Relaxed structures: P21/c HfO2(11-1) on F-43m CdTe(100)

2 cells of HfO2(11-1) on 4 of CdTe(100), with [101] along [001]; the film is strained by +0.6% and −2.9% in the plane and +1.1% along its normal. The learned potential PET-MAD placed the film on the substrate, for up to three pairs of terminations. DFT then relaxed up to 6 Å on each side of the interface, with the rest of the substrate held and the rest of the film rigid, and the same atoms of each slab alone.

The strained slab of P21/c HfO2(11-1) alone (48 Hf and 96 O atoms), relaxed in r2SCAN+rVV10:
144
Lattice="4.6152 4.6152 0 -9.2304 9.2304 0 0 0 32" pbc="T T F"
O -0.044 6.076 6.805
O -6.967 8.384 6.805
O -2.005 2.882 7.234
O -4.312 9.805 7.234
O 4.006 4.151 7.355
O -2.917 6.458 7.355
O 0.342 3.548 7.685
Hf -1.33 4.896 7.692
O -1.966 10.471 7.685
Hf -3.637 11.819 7.692
Hf -0.496 1.635 7.982
O -0.734 8.36 8.05
Hf -2.803 8.558 7.982
O -7.657 10.667 8.051
Hf 2.288 3.395 8.279
Hf -4.635 5.703 8.279
Hf 0.851 7.029 8.271
Hf -6.072 9.337 8.271
O 2.251 5.422 8.77
O -4.671 7.729 8.77
O -3.088 4.437 8.989
O -5.395 11.36 8.989
O -0.548 5.728 9.327
O -7.471 8.036 9.328
O -0.533 2.048 9.953
O -2.841 8.971 9.953
O 1.908 3.405 10.341
O -5.015 5.713 10.341
O 1.192 7.041 10.589
O -5.73 9.349 10.589
Hf 2.606 5.409 10.886
Hf -4.317 7.717 10.886
O -2.685 6.44 10.985
O -4.993 13.363 10.985
Hf -3.38 4.447 11.138
Hf -5.688 11.37 11.138
Hf -0.68 6.214 11.318
Hf -7.603 8.522 11.318
O -1.389 4.236 11.502
O -3.697 11.159 11.502
Hf 0.237 2.997 11.613
Hf -2.07 9.92 11.613
O -0.672 8.253 11.892
O -7.595 10.56 11.892
O 0.94 4.973 12.128
O -5.983 7.281 12.128
O -1.168 1.707 12.496
O -3.476 8.63 12.496
O -3.53 4.915 13.159
O -5.838 11.837 13.159
O -1.03 6.247 13.532
O -7.952 8.555 13.532
O 0.569 2.995 13.758
O -1.738 9.918 13.758
Hf -0.336 8.243 14.052
Hf -7.258 10.551 14.052
O 1.291 6.987 14.174
O -5.632 9.295 14.174
Hf 0.569 5.029 14.335
Hf -6.354 7.337 14.335
Hf -1.318 2.141 14.495
Hf -3.625 9.064 14.495
O 2.576 4.799 14.657
O -4.346 7.107 14.657
Hf -2.72 5.852 14.777
Hf -5.027 12.775 14.777
O -1.32 4.177 15.071
O -3.627 11.1 15.071
O 0.283 0.924 15.297
O -2.025 7.846 15.297
O -4.141 4.564 15.67
O -6.449 11.486 15.67
O 0.42 5.464 16.333
O -6.503 7.771 16.333
O -1.695 2.181 16.706
O -4.003 9.104 16.706
O -2.404 5.852 16.932
O -4.712 12.774 16.932
Hf -1.001 4.177 17.226
Hf -3.309 11.1 17.226
O 0.625 2.921 17.348
O -1.683 9.844 17.348
Hf -0.096 0.963 17.508
Hf -2.404 7.886 17.508
Hf 2.632 2.69 17.669
Hf -4.291 4.997 17.669
O -0.397 7.656 17.831
O -7.319 9.963 17.831
Hf 1.23 6.401 17.951
Hf -5.693 8.709 17.951
O 2.63 4.726 18.245
O -4.293 7.034 18.245
O -2.69 3.78 18.471
O -4.998 10.703 18.471
O -0.192 5.113 18.844
O -7.114 7.42 18.844
O -0.246 1.397 19.507
O -2.554 8.32 19.507
O 2.254 2.73 19.88
O -4.668 5.037 19.88
O 1.561 6.388 20.109
O -5.362 8.696 20.109
Hf 2.958 4.721 20.389
Hf -3.965 7.028 20.389
O -2.341 5.787 20.515
O -4.649 12.71 20.515
Hf -3.049 3.81 20.69
Hf -5.357 10.733 20.69
Hf -0.341 5.572 20.868
Hf -7.264 7.88 20.868
O -1.037 3.588 21.01
O -3.345 10.511 21.01
Hf 0.59 2.306 21.125
Hf -1.717 9.229 21.125
O -0.304 7.594 21.43
O -7.227 9.901 21.43
O 1.291 4.313 21.668
O -5.632 6.621 21.668
O -0.889 1.061 22.056
O -3.197 7.984 22.056
O -3.166 4.277 22.687
O -5.473 11.2 22.687
O -0.635 5.582 23.022
O -7.558 7.889 23.022
O 0.951 2.294 23.241
O -1.356 9.217 23.241
Hf 0.9 4.319 23.733
Hf -6.022 6.627 23.733
Hf 0.034 7.599 23.733
Hf -6.889 9.907 23.733
Hf -0.921 1.467 24.026
O 1.62 6.277 23.986
Hf -3.229 8.39 24.026
O -5.303 8.585 23.986
O 2.852 4.168 24.331
Hf -2.408 5.125 24.322
O -4.071 6.475 24.331
Hf -4.716 12.047 24.322
O -0.807 3.56 24.668
O -3.114 10.483 24.668
O -1.726 7.136 24.774
O -8.648 9.444 24.774
O -3.696 3.956 25.21
O -6.004 10.879 25.21

The interface (28 Cd, 48 Hf, 96 O and 28 Te atoms), relaxed in r2SCAN+rVV10:
200
Lattice="4.6152 4.6152 0 -9.2304 9.2304 0 0 0 56" pbc="T T F"
Te -0.024 2.299 6.54
Te -4.64 6.915 6.54
Cd 0.002 0.595 8.611
Cd 0.013 4.02 8.601
Cd -4.614 5.21 8.611
Cd -4.602 8.635 8.601
Te -2.304 4.622 10.125
Te 2.309 4.622 10.136
Te -6.919 9.237 10.125
Te -2.306 9.238 10.136
Cd -2.283 6.926 11.78
Cd 2.286 6.935 11.782
Cd -6.899 11.541 11.78
Cd -2.329 11.551 11.782
Te 0 2.308 13.403
Te -4.615 6.923 13.403
Te 0 6.923 13.403
Te -4.615 11.538 13.403
Cd 0 0 15.034
Cd -4.615 4.615 15.034
Cd 0 4.615 15.034
Cd -4.615 9.23 15.034
Te -2.308 4.615 16.666
Te 2.308 4.615 16.666
Te -6.923 9.23 16.666
Te -2.308 9.23 16.666
Cd -2.308 2.308 18.298
Cd 2.308 2.308 18.298
Cd -6.923 6.923 18.298
Cd -2.308 6.923 18.298
Te 0 2.308 19.93
Te -4.615 6.923 19.93
Te 0 6.923 19.93
Te -4.615 11.538 19.93
Cd 0 0 21.561
Cd -4.615 4.615 21.561
Cd 0 4.615 21.561
Cd -4.615 9.23 21.561
Te -2.308 4.615 23.193
Te 2.308 4.615 23.193
Te -6.923 9.23 23.193
Te -2.308 9.23 23.193
Cd -2.056 2.318 24.74
Cd 2.303 2.327 24.842
Cd -2.305 6.954 24.834
Cd -2.376 11.539 24.848
Te 0.174 6.906 26.253
Te 0.066 1.819 26.436
Te -4.645 6.735 26.46
Te -4.685 11.561 26.643
Cd -0.069 4.318 27.454
Cd -5.349 9.059 27.726
Cd -3.683 4.394 27.894
Cd -5.056 13 29.126
Te -1.637 5.186 29.444
Te -7.282 9.658 29.551
O 3.07 4.145 30.923
O -3.892 6.45 31.084
O -0.198 2.193 31.493
O -2.475 9.121 31.489
O 1.014 8.199 31.628
O -5.677 10.7 31.808
Hf 1.802 2.865 31.92
O 0.503 4.552 31.918
O -6.415 6.88 31.943
Hf -5.105 5.177 31.987
Hf -1.475 3.713 32.161
Hf -3.682 10.659 32.312
Hf -6.556 8.848 32.439
O -1.658 5.751 32.54
O -3.926 12.724 32.456
Hf 4.015 5.085 32.58
Hf 0.308 6.474 32.557
Hf -2.962 7.372 32.569
O 2.35 6.461 32.991
O -4.553 8.756 33.021
O -7.841 10.397 33.197
O -0.947 8.06 33.266
O 2.641 3.703 33.529
O -4.309 5.996 33.613
O -0.975 3.634 34.19
O -3.27 10.548 34.246
O 0.365 6.118 34.605
O -6.574 8.429 34.582
O -0.602 0.769 34.785
O -2.938 7.7 34.855
Hf 2.367 6.828 35.12
Hf -4.573 9.104 35.139
O -3.53 3.828 35.218
O -5.834 10.756 35.213
Hf -0.915 7.746 35.397
Hf -7.809 10.039 35.385
Hf 3.163 3.522 35.539
Hf -3.755 5.824 35.576
O 1.201 2.803 35.739
Hf -0.048 4.428 35.839
O -1.112 9.73 35.793
Hf -2.349 11.367 35.868
O -1.714 5.83 36.14
O -4.031 12.764 36.137
O 1.945 5.134 36.357
O -4.996 7.451 36.385
O -1.336 3.027 36.74
O -3.644 9.95 36.74
O -0.436 7.588 37.404
O -7.359 9.895 37.404
O -3.719 5.473 37.776
O -6.027 12.396 37.776
O -0.048 4.764 38.002
O -6.971 7.072 38.002
Hf -1.723 6.167 38.296
Hf -4.03 13.09 38.296
O -0.671 0.87 38.418
O -2.979 7.793 38.418
Hf 1.986 4.764 38.579
Hf -4.937 7.072 38.579
Hf -0.902 2.877 38.739
Hf -3.21 9.8 38.739
O 1.756 6.772 38.901
O -5.167 9.079 38.901
Hf 0.501 8.398 39.021
Hf -6.421 10.706 39.021
O 1.134 2.875 39.315
O -1.174 9.798 39.315
O -2.119 4.478 39.541
O -4.427 11.401 39.541
O -0.787 6.976 39.914
O -7.71 9.284 39.914
O 2.421 4.614 40.578
O -4.502 6.922 40.578
O -0.862 2.5 40.95
O -3.17 9.423 40.95
O 0.501 8.714 41.176
O -6.422 11.021 41.176
Hf 1.134 3.194 41.47
Hf -1.174 10.117 41.47
O -0.122 4.82 41.592
O -7.045 7.128 41.592
Hf -2.08 4.099 41.752
Hf -4.388 11.021 41.752
Hf -0.353 6.827 41.913
Hf -7.276 9.135 41.913
O -2.31 6.106 42.075
O -4.618 13.029 42.075
Hf 3.358 5.425 42.195
Hf -3.565 7.733 42.195
O 1.683 6.825 42.489
O -5.24 9.132 42.489
O 0.737 1.505 42.715
O -1.57 8.427 42.715
O 2.069 4.003 43.088
O -4.853 6.311 43.088
O -1.646 3.949 43.751
O -3.953 10.872 43.751
O -0.313 6.449 44.124
O -7.236 8.757 44.124
O 3.345 5.756 44.353
O -3.578 8.064 44.353
Hf 1.677 7.153 44.633
Hf -5.245 9.461 44.633
O 0.436 8.776 44.759
O -6.487 11.084 44.759
Hf 0.767 1.146 44.934
Hf -1.541 8.069 44.934
Hf 2.529 3.854 45.112
Hf -4.394 6.161 45.112
O 0.545 3.158 45.254
O -1.762 10.081 45.254
Hf -0.737 4.785 45.37
Hf -3.045 11.708 45.37
O -2.372 6.198 45.674
O -4.68 13.121 45.674
O 1.27 5.486 45.911
O -5.653 7.793 45.911
O -1.982 3.305 46.3
O -4.289 10.228 46.3
O -1.074 7.952 46.931
O -7.997 10.26 46.931
O 2.538 3.56 47.266
O -4.384 5.867 47.266
O -0.749 5.146 47.485
O -3.056 12.069 47.485
Hf 1.276 5.096 47.977
Hf -2.367 6.537 47.977
Hf -5.646 7.403 47.977
Hf -4.675 13.459 47.977
O 3.234 5.815 48.23
O -3.689 8.123 48.23
Hf -1.576 3.274 48.27
Hf -3.883 10.197 48.27
O 1.124 7.047 48.575
Hf -0.226 8.71 48.566
O -5.798 9.354 48.575
Hf -7.149 11.017 48.566
O 0.517 3.388 48.912
O -1.791 10.311 48.912
O -2.83 4.777 49.018
O -5.137 11.7 49.018
O -1.395 7.421 49.454
O -8.318 9.729 49.454
